Relaxed structures from a DFT study of interstitial Li at the triple Shockley stacking fault (5,3) on (0001) in SiC (P63mc); 4H polytype

They can include metastable forms, forms that only their symmetry keeps from distorting, and reference structures, such as a clean host or a free molecule. Many lattices were held, and may come from another functional. Learned potentials proposed many of the starting structures, and made any amorphous part.

A periodic cell with the fault and a point defect at one site (144 C, 1 Li and 144 Si atoms, charge +1), relaxed in r2SCAN:
289
Lattice="9.2277 -5.3276 0 0 10.6552 0 -1.538 -0.8879 30.1988" pbc="T T T"
C 4.617 -2.662 1.895
C 7.681 -2.649 1.886
C 0.002 0.002 1.892
C 3.096 0.006 1.886
C 6.155 0.002 1.894
C 7.687 2.649 1.886
C 1.553 2.678 1.886
C 4.617 2.665 1.895
C 0.003 5.33 1.895
C 3.079 5.329 1.894
C 6.137 5.333 1.886
C 1.546 7.977 1.886
Si 6.151 -3.548 2.518
Si 1.599 -0.92 2.469
Si 4.627 -0.888 2.52
Si 7.689 -0.876 2.52
Si 0.003 1.845 2.469
Si 3.083 1.78 2.518
Si 6.148 1.769 2.52
Si 4.606 4.439 2.52
Si 7.633 4.407 2.469
Si 1.544 4.451 2.52
Si 0.003 7.101 2.518
Si 3.086 7.097 2.52
Li -0.002 0 3.787
C 6.136 -3.54 4.409
C 1.544 -0.889 4.411
C 4.613 -0.882 4.408
C 7.689 -0.891 4.408
C 0.002 1.783 4.411
C 3.096 1.788 4.409
C 6.16 1.777 4.408
C 1.543 4.436 4.408
C 4.619 4.446 4.408
C 7.686 4.438 4.411
C 0.002 7.084 4.409
C 3.073 7.105 4.408
Si 3.086 -1.779 5.049
Si 6.147 -1.766 5.05
Si 4.626 0.891 5.05
Si 7.688 0.879 5.05
Si 6.146 3.548 5.05
Si 0.002 3.562 5.049
Si 3.085 3.561 5.05
Si 1.544 6.207 5.05
Si 4.606 6.219 5.05
Si 7.632 -4.404 5.097
Si 1.6 0.924 5.096
Si 0.002 8.811 5.097
C 3.077 -1.774 6.936
C 6.152 -1.774 6.938
C 4.617 0.891 6.938
C 7.692 0.887 6.938
C 0.002 3.552 6.936
C 3.08 3.554 6.938
C 6.154 3.553 6.936
C 1.539 6.215 6.938
C 4.614 6.218 6.938
C 7.686 -4.435 6.957
C 1.546 0.893 6.957
C 0.002 8.874 6.957
Si 6.143 -3.545 7.582
Si 1.545 -0.89 7.579
Si 4.615 -0.885 7.571
Si 7.69 -0.888 7.571
Si 0.002 1.783 7.579
Si 3.088 1.783 7.582
Si 6.155 1.776 7.571
Si 1.541 4.44 7.571
Si 4.616 4.443 7.571
Si 7.686 4.438 7.579
Si 0.002 7.093 7.582
Si 3.076 7.104 7.571
C 6.151 -3.549 9.457
C 1.54 -0.887 9.454
C 4.615 -0.886 9.451
C 7.691 -0.888 9.451
C 0.002 1.778 9.454
C 3.08 1.779 9.457
C 6.154 1.778 9.451
C 1.54 4.44 9.451
C 4.616 4.441 9.451
C 7.691 4.441 9.454
C 0.002 7.102 9.457
C 3.077 7.105 9.451
Si 4.613 -2.661 10.087
Si 7.69 -2.661 10.087
Si 0.002 0.001 10.087
Si 3.079 0.002 10.087
Si 6.154 0.001 10.084
Si 1.541 2.666 10.087
Si 4.618 2.667 10.087
Si 7.691 2.664 10.087
Si 0.002 5.326 10.087
Si 3.078 5.329 10.084
Si 6.152 5.329 10.087
Si 1.54 7.991 10.087
C 4.615 -2.661 11.966
C 7.692 -2.662 11.966
C 0.002 0.002 11.966
C 3.078 0.002 11.966
C 6.154 0.002 11.964
C 1.541 2.666 11.966
C 4.617 2.666 11.966
C 7.692 2.665 11.966
C 0.002 5.328 11.966
C 3.078 5.329 11.964
C 6.154 5.329 11.966
C 1.54 7.993 11.966
Si 7.692 -4.438 12.597
Si 3.078 -1.774 12.597
Si 6.154 -1.774 12.596
Si 1.541 0.89 12.597
Si 4.617 0.89 12.596
Si 7.692 0.889 12.596
Si 0.003 3.553 12.597
Si 3.079 3.554 12.596
Si 6.155 3.554 12.597
Si 1.541 6.217 12.596
Si 4.616 6.218 12.596
Si 0.003 8.881 12.597
C 7.693 -4.438 14.479
C 3.079 -1.774 14.479
C 6.155 -1.774 14.478
C 1.541 0.89 14.479
C 4.617 0.89 14.478
C 7.693 0.89 14.478
C 0.003 3.554 14.479
C 3.079 3.554 14.478
C 6.155 3.554 14.479
C 1.541 6.218 14.478
C 4.617 6.218 14.478
C 0.003 8.881 14.479
Si 6.155 -3.55 15.106
Si 1.541 -0.886 15.107
Si 4.617 -0.886 15.107
Si 7.693 -0.886 15.107
Si 0.003 1.778 15.107
Si 3.079 1.778 15.107
Si 6.155 1.778 15.107
Si 1.541 4.442 15.107
Si 4.617 4.442 15.107
Si 7.693 4.442 15.107
Si 0.003 7.106 15.106
Si 3.079 7.106 15.107
C 6.155 -3.549 16.99
C 1.542 -0.885 16.99
C 4.618 -0.885 16.99
C 7.693 -0.885 16.99
C 0.004 1.778 16.99
C 3.08 1.778 16.99
C 6.156 1.778 16.99
C 1.542 4.442 16.99
C 4.618 4.442 16.99
C 7.694 4.442 16.99
C 0.004 7.106 16.99
C 3.08 7.106 16.99
Si 4.618 -2.661 17.621
Si 7.693 -2.661 17.621
Si 0.004 0.003 17.622
Si 3.08 0.003 17.621
Si 6.156 0.003 17.621
Si 1.542 2.666 17.621
Si 4.618 2.666 17.621
Si 7.694 2.666 17.621
Si 0.004 5.33 17.621
Si 3.08 5.33 17.621
Si 6.156 5.33 17.621
Si 1.542 7.994 17.621
C 4.618 -2.661 19.513
C 7.694 -2.661 19.513
C 0.004 0.003 19.513
C 3.08 0.003 19.513
C 6.156 0.003 19.513
C 1.542 2.667 19.513
C 4.618 2.667 19.513
C 7.694 2.667 19.513
C 0.004 5.33 19.513
C 3.08 5.33 19.513
C 6.156 5.33 19.513
C 1.542 7.994 19.513
Si 6.156 -3.549 20.135
Si 1.542 -0.885 20.135
Si 4.618 -0.885 20.135
Si 7.694 -0.885 20.135
Si 0.004 1.779 20.135
Si 3.08 1.779 20.135
Si 6.156 1.779 20.135
Si 1.542 4.442 20.135
Si 4.618 4.442 20.135
Si 7.694 4.442 20.136
Si 0.004 7.106 20.135
Si 3.08 7.106 20.135
C 6.155 -3.549 22.024
C 1.541 -0.886 22.024
C 4.617 -0.886 22.024
C 7.693 -0.885 22.023
C 0.003 1.778 22.024
C 3.079 1.778 22.024
C 6.155 1.778 22.024
C 1.542 4.442 22.024
C 4.618 4.442 22.024
C 7.693 4.442 22.024
C 0.004 7.106 22.024
C 3.08 7.106 22.024
Si 7.693 -4.437 22.646
Si 3.079 -1.774 22.646
Si 6.155 -1.773 22.646
Si 1.541 0.89 22.646
Si 4.617 0.89 22.646
Si 7.693 0.89 22.646
Si 0.003 3.554 22.646
Si 3.079 3.554 22.646
Si 6.155 3.554 22.646
Si 1.542 6.218 22.646
Si 4.618 6.218 22.646
Si 0.004 8.882 22.646
C 7.693 -4.438 24.536
C 3.079 -1.774 24.536
C 6.155 -1.774 24.536
C 1.54 0.89 24.536
C 4.616 0.89 24.536
C 7.693 0.89 24.536
C 0.003 3.554 24.536
C 3.079 3.553 24.536
C 6.155 3.554 24.536
C 1.541 6.217 24.536
C 4.617 6.217 24.536
C 0.003 8.881 24.536
Si 4.617 -2.662 25.16
Si 7.692 -2.662 25.161
Si 0.003 0.002 25.161
Si 3.079 0.002 25.16
Si 6.154 0.002 25.16
Si 1.541 2.666 25.16
Si 4.617 2.666 25.161
Si 7.693 2.666 25.161
Si 0.003 5.33 25.16
Si 3.079 5.329 25.16
Si 6.155 5.329 25.161
Si 1.541 7.993 25.161
C 4.617 -2.662 27.057
C 7.693 -2.662 27.059
C 0.003 0.002 27.06
C 3.079 0.001 27.057
C 6.154 0.002 27.057
C 1.54 2.666 27.057
C 4.617 2.666 27.059
C 7.693 2.666 27.06
C 0.003 5.33 27.057
C 3.079 5.329 27.057
C 6.155 5.329 27.06
C 1.541 7.993 27.059
Si 7.693 -4.437 27.675
Si 3.08 -1.775 27.674
Si 6.155 -1.773 27.674
Si 1.542 0.89 27.673
Si 4.616 0.889 27.674
Si 7.693 0.889 27.673
Si 0.003 3.555 27.674
Si 3.078 3.553 27.674
Si 6.154 3.553 27.674
Si 1.542 6.217 27.674
Si 4.616 6.218 27.673
Si 0.003 8.881 27.675
C 7.693 -4.436 29.572
C 3.081 -1.775 29.566
C 6.155 -1.772 29.566
C 1.543 0.891 29.566
C 4.615 0.888 29.566
C 7.693 0.888 29.566
C 0.003 3.556 29.566
C 3.077 3.553 29.566
C 6.154 3.553 29.572
C 1.543 6.216 29.566
C 4.615 6.218 29.566
C 0.004 8.881 29.572
Si 3.078 -3.549 30.194
Si 6.15 -3.545 30.185
Si -1.535 -0.886 30.185
Si 1.548 -0.884 30.185
Si 4.617 -0.886 30.193
Si 0.008 1.783 30.185
Si 3.08 1.778 30.194
Si 6.153 1.771 30.185
Si -1.535 4.44 30.194
Si 1.541 4.441 30.193
Si 4.61 4.444 30.185
Si 0.005 7.098 30.185

A periodic cell with the fault and a point defect at one site (144 C, 1 Li and 144 Si atoms, charge +1), relaxed in r2SCAN:
289
Lattice="9.2277 -5.3276 0 0 10.6552 0 -1.538 -0.8879 30.1988" pbc="T T T"
Si 4.617 -2.665 0.006
Si 7.693 -2.665 0.006
Si 0.003 -0.001 0.006
Si 3.079 -0.001 0.006
Si 6.155 -0.001 0.006
Si 1.541 2.663 0.006
Si 4.617 2.663 0.006
Si 7.693 2.663 0.006
Si 0.004 5.327 0.006
Si 3.079 5.327 0.006
Si 6.155 5.327 0.006
Si 1.541 7.991 0.006
C 4.618 -2.665 1.899
C 7.694 -2.665 1.899
C 0.004 -0.001 1.899
C 3.08 -0.001 1.899
C 6.156 -0.001 1.899
C 1.542 2.663 1.899
C 4.618 2.663 1.899
C 7.694 2.663 1.899
C 0.004 5.327 1.899
C 3.08 5.327 1.899
C 6.155 5.327 1.899
C 1.542 7.991 1.899
Si 6.156 -3.553 2.519
Si 1.542 -0.889 2.519
Si 4.618 -0.889 2.519
Si 7.694 -0.889 2.519
Si 0.004 1.775 2.519
Si 3.08 1.775 2.519
Si 6.156 1.775 2.519
Si 1.542 4.439 2.519
Si 4.617 4.439 2.519
Si 7.693 4.439 2.519
Si 0.004 7.103 2.519
Si 3.08 7.103 2.519
C 6.155 -3.553 4.408
C 1.541 -0.889 4.408
C 4.618 -0.889 4.408
C 7.693 -0.89 4.408
C 0.003 1.774 4.409
C 3.079 1.774 4.409
C 6.155 1.774 4.408
C 1.541 4.438 4.409
C 4.617 4.438 4.408
C 7.693 4.438 4.408
C 0.004 7.102 4.408
C 3.079 7.102 4.408
Si 7.693 -4.441 5.034
Si 3.079 -1.777 5.033
Si 6.155 -1.778 5.033
Si 1.541 0.886 5.034
Si 4.617 0.886 5.034
Si 7.693 0.886 5.033
Si 6.155 3.55 5.033
Si 0.003 3.55 5.034
Si 3.079 3.55 5.034
Si 1.541 6.214 5.034
Si 4.617 6.214 5.033
Si 0.003 8.878 5.033
C 7.692 -4.442 6.931
C 3.079 -1.778 6.93
C 6.155 -1.779 6.93
C 1.541 0.886 6.932
C 4.617 0.885 6.931
C 7.693 0.885 6.93
C 0.003 3.549 6.932
C 3.079 3.549 6.932
C 6.154 3.549 6.93
C 1.541 6.214 6.931
C 4.616 6.213 6.93
C 0.002 8.878 6.93
Si 6.153 -3.555 7.546
Si 1.541 -0.891 7.547
Si 4.618 -0.891 7.546
Si 7.692 -0.89 7.547
Si 0.002 1.773 7.547
Si 3.079 1.773 7.547
Si 6.156 1.773 7.546
Si 1.541 4.438 7.547
Si 4.617 4.437 7.547
Si 7.691 4.437 7.546
Si 0.003 7.102 7.546
Si 3.079 7.102 7.546
C 6.151 -3.556 9.439
C 1.54 -0.891 9.441
C 4.619 -0.892 9.439
C 7.691 -0.89 9.441
C 0.001 1.773 9.444
C 3.079 1.773 9.444
C 6.157 1.771 9.439
C 1.54 4.439 9.444
C 4.616 4.437 9.441
C 7.689 4.436 9.439
C 0.002 7.104 9.44
C 3.078 7.104 9.439
Si 4.616 -2.667 10.062
Si 7.685 -2.668 10.053
Si -0.002 -0.008 10.053
Si 3.082 -0.008 10.053
Si 6.154 -0.003 10.062
Si 1.54 2.661 10.052
Si 4.623 2.66 10.053
Si 7.692 2.661 10.062
Si 0 5.331 10.053
Si 3.08 5.331 10.053
Si 6.154 5.325 10.062
Si 1.54 7.989 10.062
C 7.675 -2.67 11.949
C -0.009 -0.016 11.949
C 3.09 -0.016 11.948
C 4.633 2.658 11.948
C -0.003 5.341 11.949
C 3.084 5.342 11.949
C 4.616 -2.666 11.957
C 6.153 -0.002 11.958
C 1.54 2.661 11.953
C 7.692 2.661 11.957
C 6.155 5.325 11.958
C 1.54 7.988 11.958
Si 1.54 0.816 12.535
Si -0.057 3.583 12.535
Si 3.138 3.584 12.535
Si 7.689 -4.444 12.583
Si 3.081 -1.789 12.584
Si 6.143 -1.776 12.584
Si 4.62 0.883 12.583
Si 7.685 0.893 12.584
Si 6.165 3.552 12.584
Si 1.54 6.217 12.583
Si 4.624 6.221 12.584
Si -0.001 8.866 12.585
Li 1.541 2.66 13.844
C 7.675 -4.452 14.475
C 3.081 -1.774 14.474
C 6.158 -1.783 14.474
C 1.541 0.88 14.478
C 4.634 0.875 14.475
C 7.698 0.885 14.474
C 6.152 3.545 14.474
C -0.001 3.552 14.478
C 3.083 3.552 14.478
C 1.541 6.233 14.475
C 4.612 6.213 14.474
C 0 8.882 14.474
Si 6.144 -3.555 15.11
Si 1.541 -0.9 15.111
Si 4.623 -0.899 15.11
Si 7.685 -0.886 15.111
Si 6.165 1.773 15.11
Si 4.625 4.442 15.111
Si 7.686 4.429 15.11
Si -0.001 7.111 15.11
Si 3.083 7.111 15.11
Si -0.057 1.739 15.156
Si 3.139 1.739 15.156
Si 1.541 4.506 15.156
C 6.154 -3.554 16.992
C 1.541 -0.888 16.992
C 4.618 -0.891 16.992
C 7.694 -0.891 16.992
C -0.003 1.771 17.011
C 3.085 1.771 17.011
C 6.157 1.774 16.992
C 1.541 4.445 17.011
C 4.616 4.437 16.992
C 7.692 4.437 16.992
C 0.003 7.103 16.992
C 3.08 7.103 16.992
Si 4.617 -2.666 17.633
Si 7.684 -2.663 17.64
Si 0.001 -0.011 17.64
Si 3.081 -0.011 17.64
Si 6.155 -0.002 17.632
Si 1.542 2.662 17.636
Si 4.626 2.665 17.64
Si 7.693 2.662 17.633
Si -0.003 5.332 17.64
Si 3.086 5.332 17.64
Si 6.156 5.326 17.632
Si 1.541 7.989 17.632
C 4.618 -2.665 19.518
C 7.692 -2.664 19.522
C 0.004 -0.003 19.522
C 3.079 -0.003 19.522
C 6.155 -0.001 19.518
C 1.542 2.662 19.518
C 4.619 2.663 19.521
C 7.693 2.662 19.518
C 0.002 5.327 19.521
C 3.081 5.327 19.521
C 6.156 5.326 19.518
C 1.542 7.99 19.518
Si 6.154 -3.554 20.151
Si 1.542 -0.891 20.152
Si 4.618 -0.89 20.151
Si 7.692 -0.889 20.152
Si 0.003 1.774 20.151
Si 3.08 1.774 20.151
Si 6.157 1.774 20.151
Si 1.542 4.439 20.15
Si 4.619 4.439 20.152
Si 7.692 4.437 20.151
Si 0.003 7.103 20.151
Si 3.08 7.103 20.151
C 6.154 -3.553 22.031
C 1.541 -0.89 22.032
C 4.617 -0.889 22.031
C 7.692 -0.889 22.032
C 0.003 1.774 22.03
C 3.079 1.775 22.03
C 6.155 1.774 22.031
C 1.541 4.438 22.03
C 4.617 4.439 22.031
C 7.692 4.438 22.031
C 0.003 7.103 22.031
C 3.079 7.103 22.031
Si 7.692 -4.441 22.661
Si 3.079 -1.777 22.662
Si 6.155 -1.777 22.662
Si 1.541 0.886 22.661
Si 4.617 0.887 22.661
Si 7.693 0.887 22.662
Si 0.003 3.55 22.661
Si 3.079 3.551 22.661
Si 6.155 3.55 22.662
Si 1.541 6.214 22.661
Si 4.617 6.214 22.662
Si 0.003 8.878 22.662
C 7.692 -4.441 24.543
C 3.079 -1.777 24.543
C 6.154 -1.777 24.543
C 1.541 0.887 24.543
C 4.617 0.887 24.543
C 7.692 0.887 24.543
C 0.003 3.551 24.542
C 3.078 3.551 24.543
C 6.155 3.551 24.543
C 1.541 6.214 24.543
C 4.616 6.214 24.543
C 0.003 8.878 24.543
Si 4.617 -2.665 25.176
Si 7.692 -2.665 25.176
Si 0.003 -0.001 25.176
Si 3.079 -0.001 25.176
Si 6.155 -0.001 25.176
Si 1.541 2.663 25.176
Si 4.617 2.663 25.176
Si 7.693 2.663 25.176
Si 0.003 5.326 25.176
Si 3.079 5.327 25.176
Si 6.155 5.327 25.176
Si 1.541 7.99 25.176
C 4.617 -2.665 27.066
C 7.693 -2.665 27.065
C 0.003 -0.001 27.065
C 3.079 -0.001 27.065
C 6.155 -0.001 27.065
C 1.541 2.663 27.065
C 4.617 2.663 27.065
C 7.693 2.663 27.066
C 0.003 5.327 27.065
C 3.079 5.327 27.065
C 6.155 5.327 27.065
C 1.541 7.991 27.065
Si 7.693 -4.44 27.69
Si 3.079 -1.777 27.69
Si 6.155 -1.777 27.69
Si 1.541 0.887 27.69
Si 4.617 0.887 27.69
Si 7.693 0.887 27.69
Si 0.003 3.551 27.69
Si 3.079 3.551 27.69
Si 6.155 3.551 27.69
Si 1.541 6.215 27.69
Si 4.617 6.215 27.69
Si 0.003 8.879 27.69
C 7.693 -4.44 29.575
C 3.079 -1.777 29.575
C 6.155 -1.777 29.575
C 1.541 0.887 29.575
C 4.617 0.887 29.575
C 7.693 0.887 29.575
C 0.003 3.551 29.575
C 3.079 3.551 29.575
C 6.155 3.551 29.575
C 1.541 6.215 29.575
C 4.617 6.215 29.575
C 0.003 8.879 29.575

A periodic cell with the fault and a point defect at one site (144 C, 1 Li and 144 Si atoms, charge +1), relaxed in r2SCAN:
289
Lattice="9.2277 -5.3276 0 0 10.6552 0 -1.538 -0.8879 30.1988" pbc="T T T"
Si 4.622 -2.671 0.018
Si 7.684 -2.658 0.018
Si 6.164 -0.001 0.018
Si 4.623 2.669 0.018
Si 7.685 2.657 0.018
Si -0.002 5.338 0.018
Si 3.081 5.338 0.018
Si 6.144 5.327 0.018
Si 1.54 7.984 0.018
Si 3.137 -0.033 0.065
Si 1.54 2.733 0.064
Si 9.171 5.295 0.064
C 4.617 -2.663 1.906
C 7.692 -2.663 1.904
C -0.004 -0.002 1.925
C 3.083 -0.003 1.926
C 6.155 0 1.906
C 1.539 2.671 1.925
C 4.614 2.664 1.904
C 7.69 2.664 1.907
C 0.002 5.33 1.906
C 3.077 5.33 1.907
C 6.152 5.327 1.906
C 1.54 7.993 1.904
Si 6.153 -3.553 2.539
Si 1.539 -0.893 2.547
Si 7.693 -0.886 2.539
Si -0.004 1.78 2.547
Si 3.083 1.78 2.547
Si 6.153 1.775 2.539
Si 4.614 4.441 2.539
Si 0 7.105 2.539
Si 3.079 7.105 2.539
Si 4.626 -0.893 2.55
Si 7.681 4.435 2.55
Si 1.54 4.452 2.55
C 6.153 -3.551 4.418
C 1.539 -0.888 4.422
C 4.617 -0.889 4.424
C 7.691 -0.888 4.418
C 0 1.777 4.422
C 3.077 1.777 4.422
C 6.152 1.776 4.418
C 1.539 4.443 4.424
C 4.614 4.44 4.418
C 7.688 4.439 4.424
C 0.001 7.105 4.418
C 3.077 7.105 4.418
Si 7.689 -4.439 5.059
Si 3.078 -1.776 5.059
Si 6.155 -1.777 5.059
Si 1.538 0.888 5.059
Si 4.616 0.888 5.059
Si 7.69 0.888 5.056
Si 0 3.554 5.059
Si 3.077 3.554 5.059
Si 6.15 3.551 5.059
Si 1.539 6.219 5.059
Si 4.614 6.216 5.056
Si -0.001 8.879 5.059
C 7.689 -4.44 6.944
C 3.076 -1.776 6.944
C 6.152 -1.776 6.944
C 1.537 0.888 6.944
C 4.613 0.888 6.944
C 7.689 0.888 6.943
C 0 3.552 6.944
C 3.075 3.552 6.944
C 6.15 3.551 6.944
C 1.537 6.217 6.944
C 4.613 6.216 6.943
C -0.001 8.879 6.944
Si 6.151 -3.552 7.573
Si 1.537 -0.888 7.573
Si 4.614 -0.888 7.573
Si 7.689 -0.888 7.573
Si -0.001 1.776 7.573
Si 3.075 1.776 7.573
Si 6.151 1.776 7.573
Si 1.537 4.44 7.573
Si 4.613 4.44 7.573
Si 7.689 4.439 7.573
Si -0.001 7.104 7.573
Si 3.076 7.104 7.573
C 6.15 -3.552 9.455
C 1.537 -0.888 9.455
C 4.613 -0.888 9.455
C 7.688 -0.888 9.455
C -0.001 1.776 9.455
C 3.075 1.776 9.455
C 6.15 1.776 9.455
C 1.537 4.44 9.455
C 4.612 4.44 9.455
C 7.688 4.439 9.455
C -0.002 7.103 9.455
C 3.075 7.103 9.455
Si 4.613 -2.664 10.084
Si 7.688 -2.664 10.084
Si -0.001 0 10.084
Si 3.075 0 10.084
Si 6.151 0 10.084
Si 1.537 2.664 10.084
Si 4.613 2.664 10.084
Si 7.688 2.664 10.084
Si -0.001 5.327 10.084
Si 3.075 5.327 10.084
Si 6.151 5.327 10.084
Si 1.537 7.991 10.084
C 4.613 -2.664 11.968
C 7.689 -2.664 11.968
C -0.001 0 11.968
C 3.075 0 11.968
C 6.151 0 11.968
C 1.537 2.664 11.968
C 4.613 2.664 11.968
C 7.689 2.664 11.968
C -0.001 5.328 11.968
C 3.075 5.328 11.968
C 6.151 5.328 11.968
C 1.537 7.992 11.968
Si 7.689 -4.44 12.594
Si 3.075 -1.776 12.594
Si 6.151 -1.776 12.594
Si 1.537 0.888 12.594
Si 4.613 0.888 12.594
Si 7.689 0.888 12.594
Si -0.001 3.552 12.594
Si 3.075 3.552 12.594
Si 6.151 3.552 12.594
Si 1.537 6.216 12.594
Si 4.613 6.216 12.594
Si -0.001 8.88 12.594
C 7.689 -4.439 14.481
C 3.075 -1.776 14.481
C 6.151 -1.776 14.481
C 1.537 0.888 14.48
C 4.613 0.888 14.481
C 7.689 0.888 14.481
C -0.001 3.552 14.481
C 3.075 3.552 14.481
C 6.151 3.552 14.481
C 1.537 6.216 14.481
C 4.613 6.216 14.481
C -0.001 8.88 14.481
Si 6.151 -3.552 15.105
Si 1.537 -0.888 15.105
Si 4.613 -0.888 15.104
Si 7.689 -0.888 15.105
Si 0 1.776 15.105
Si 3.075 1.776 15.105
Si 6.151 1.776 15.105
Si 1.537 4.44 15.104
Si 4.613 4.44 15.105
Si 7.689 4.44 15.104
Si -0.001 7.104 15.105
Si 3.075 7.104 15.104
C 6.152 -3.551 16.992
C 1.538 -0.887 16.992
C 4.614 -0.887 16.992
C 7.69 -0.887 16.992
C 0 1.776 16.992
C 3.076 1.777 16.992
C 6.152 1.777 16.992
C 1.538 4.44 16.992
C 4.614 4.44 16.992
C 7.69 4.44 16.992
C 0 7.104 16.992
C 3.076 7.104 16.992
Si 4.614 -2.663 17.619
Si 7.69 -2.663 17.619
Si 0 0.001 17.619
Si 3.076 0.001 17.619
Si 6.152 0.001 17.619
Si 1.538 2.665 17.619
Si 4.614 2.665 17.619
Si 7.69 2.665 17.619
Si 0 5.328 17.619
Si 3.076 5.328 17.619
Si 6.152 5.328 17.619
Si 1.538 7.992 17.619
C 4.615 -2.663 19.514
C 7.691 -2.663 19.514
C 0.001 0.001 19.515
C 3.076 0.001 19.515
C 6.152 0.001 19.514
C 1.538 2.665 19.515
C 4.614 2.665 19.514
C 7.69 2.665 19.515
C 0.001 5.329 19.514
C 3.077 5.329 19.514
C 6.153 5.328 19.515
C 1.538 7.993 19.514
Si 6.153 -3.551 20.133
Si 1.539 -0.887 20.133
Si 4.614 -0.887 20.132
Si 7.69 -0.887 20.132
Si 0.001 1.777 20.133
Si 3.077 1.777 20.133
Si 6.153 1.777 20.132
Si 1.539 4.441 20.132
Si 4.614 4.441 20.132
Si 7.691 4.441 20.133
Si 0.001 7.104 20.133
Si 3.076 7.104 20.132
C 6.153 -3.551 22.025
C 1.539 -0.887 22.026
C 4.615 -0.887 22.024
C 7.69 -0.888 22.024
C 0.001 1.777 22.026
C 3.077 1.777 22.025
C 6.153 1.777 22.024
C 1.539 4.44 22.024
C 4.615 4.441 22.024
C 7.691 4.441 22.026
C 0.001 7.104 22.025
C 3.076 7.104 22.024
Si 7.69 -4.439 22.643
Si 3.078 -1.776 22.642
Si 6.152 -1.775 22.643
Si 1.539 0.889 22.643
Si 4.616 0.889 22.643
Si 7.69 0.888 22.643
Si 0.001 3.554 22.642
Si 3.078 3.553 22.643
Si 6.152 3.552 22.642
Si 1.539 6.215 22.643
Si 4.614 6.217 22.643
Si 0.001 8.88 22.643
C 7.69 -4.438 24.541
C 3.079 -1.776 24.535
C 6.151 -1.774 24.536
C 1.54 0.889 24.541
C 4.617 0.89 24.536
C 7.69 0.886 24.536
C 0.001 3.554 24.535
C 3.079 3.554 24.536
C 6.151 3.551 24.535
C 1.539 6.214 24.536
C 4.613 6.217 24.536
C 0.001 8.879 24.541
Si 4.616 -2.664 25.163
Si 7.689 -2.656 25.154
Si 0.001 0.001 25.152
Si 3.084 -0.001 25.154
Si 6.153 0 25.162
Si 1.541 2.672 25.154
Si 4.614 2.664 25.163
Si 7.685 2.659 25.154
Si 0.001 5.329 25.163
Si 3.077 5.328 25.162
Si 6.146 5.326 25.154
Si 1.544 7.987 25.154
C 4.615 -2.663 27.063
C 7.686 -2.646 27.053
C 0.002 0.001 27.056
C 3.095 -0.003 27.053
C 6.153 0.001 27.061
C 1.545 2.682 27.053
C 4.616 2.665 27.063
C 7.679 2.651 27.053
C 0.002 5.328 27.063
C 3.078 5.329 27.061
C 6.136 5.325 27.053
C 1.552 7.979 27.053
Si 7.632 -4.405 27.635
Si 1.6 0.924 27.635
Si 0.001 8.812 27.635
Si 3.081 -1.777 27.686
Si 6.146 -1.767 27.687
Si 4.626 0.891 27.687
Si 7.688 0.879 27.687
Si 0.002 3.557 27.686
Si 3.085 3.561 27.687
Si 6.15 3.55 27.686
Si 1.543 6.206 27.687
Si 4.605 6.219 27.687
Li 0.005 0.002 28.943
C 7.688 -4.436 29.577
C 3.095 -1.785 29.576
C 6.159 -1.775 29.576
C 1.544 0.892 29.577
C 4.613 0.884 29.576
C 7.689 0.894 29.576
C 6.137 3.543 29.577
C 0.002 3.573 29.576
C 3.072 3.553 29.576
C 1.543 6.222 29.576
C 4.619 6.212 29.576
C 0.002 8.876 29.577
